Relaxed structures: Pm-3m CoAl(110) on I4/mmm Pt2Si(112)

2 cells of CoAl(110) on 1 of Pt2Si(112), with [1-10] along [11-1]; the film is strained by +2.3% and −1.1% in the plane and +0.2% along its normal. The learned potential PET-MAD placed the film on the substrate, for up to three pairs of terminations. DFT then relaxed up to 6 Å on each side of the interface, with the rest of the substrate held and the rest of the film rigid, and the same atoms of each slab alone.

The interface (12 Al, 12 Co, 12 Pt and 6 Si atoms), relaxed in r2SCAN+rVV10:
42
Lattice="4.0764 0 0 0 5.569 0 0 0 35.84" pbc="T T F"
Si 2.414 2.789 6.87
Pt 0.376 1.43 6.984
Pt 0.377 4.143 6.987
Si 0.363 0.004 8.875
Pt 2.404 1.387 8.941
Pt 2.404 4.186 8.944
Pt 0.334 1.393 10.935
Si 2.37 2.785 10.928
Pt 0.334 4.177 10.935
Si 0.328 0.001 12.941
Pt 2.366 1.384 12.937
Pt 2.366 4.187 12.936
Si 2.361 2.785 14.904
Pt 0.323 1.392 14.95
Pt 0.323 4.179 14.95
Pt 2.359 1.403 16.931
Pt 2.359 4.168 16.931
Si 0.32 0.001 17.029
Co 0.319 1.383 18.911
Co 0.319 4.189 18.911
Al 2.357 2.786 19.013
Al 2.357 0.001 19.073
Al 0.319 0.002 20.944
Al 0.319 2.786 20.949
Co 2.357 1.401 20.984
Co 2.357 4.171 20.984
Co 0.319 1.393 22.945
Co 0.319 4.179 22.945
Al 2.357 0.002 22.971
Al 2.357 2.786 22.976
Co 2.358 1.394 24.948
Co 2.358 4.178 24.948
Al 0.319 0.002 24.958
Al 0.319 2.786 24.958
Al 2.357 0.002 26.947
Co 0.319 1.393 26.909
Al 2.357 2.786 26.947
Co 0.319 4.177 26.909
Co 2.357 1.392 28.841
Co 2.357 4.177 28.841
Al 0.319 0.002 28.995
Al 0.319 2.787 28.995

The strained slab of Pm-3m CoAl(110) alone (12 Al and 12 Co atoms), relaxed in r2SCAN+rVV10:
24
Lattice="4.0764 0 0 0 5.569 0 0 0 24" pbc="T T F"
Al 2.36 0.003 6.926
Al 2.36 2.787 6.927
Co 0.322 1.395 7.104
Co 0.321 4.179 7.104
Al 0.322 0.002 9.004
Co 2.36 1.395 9.029
Al 0.322 2.787 9.003
Co 2.36 4.179 9.029
Al 2.36 0.002 10.997
Co 0.322 1.395 11.008
Al 2.36 2.787 10.997
Co 0.322 4.179 11.008
Al 0.322 0.002 12.999
Co 2.361 1.395 12.989
Al 0.322 2.787 12.999
Co 2.361 4.179 12.989
Al 2.359 0.002 14.989
Co 0.322 1.393 14.95
Al 2.359 2.787 14.989
Co 0.322 4.178 14.95
Co 2.36 1.393 16.883
Co 2.36 4.178 16.883
Al 0.321 0.003 17.036
Al 0.321 2.787 17.036
